Relaxed surfaces of TlAuS (Cmcm)

Miller indices refer to the conventional cell with roughly a = 6.3 Å, b = 7.8 Å, c = 6.6 Å. A slab's termination, or an adsorbate's site, needn't be the most stable one. Unless it was free, the lattice is the bulk crystal's, which may come from another functional.

A (010) slab (8 Au, 8 S and 8 Tl atoms), relaxed in r2SCAN:
24
Lattice="6.4081 0 0 0 6.8035 0 0 0 28.8798" pbc="T T F"
S 0 5.103 7.319
Tl 3.204 5.103 7.807
Au 0 3.406 8.884
Au 0 6.8 8.884
Tl 3.204 1.701 9.903
S 0 1.701 10.468
S 3.204 5.103 10.882
Tl 0 5.103 11.435
Au 3.204 0.006 12.455
Au 3.204 3.396 12.455
Tl 0 1.701 13.661
S 3.204 1.701 14.036
S 0 5.103 14.844
Tl 3.204 5.103 15.219
Au 0 3.408 16.425
Au 0 6.797 16.425
Tl 3.204 1.701 17.445
S 0 1.701 17.998
S 3.204 5.103 18.412
Tl 0 5.103 18.976
Au 3.204 0.004 19.996
Au 3.204 3.398 19.996
Tl 0 1.701 21.073
S 3.204 1.701 21.561
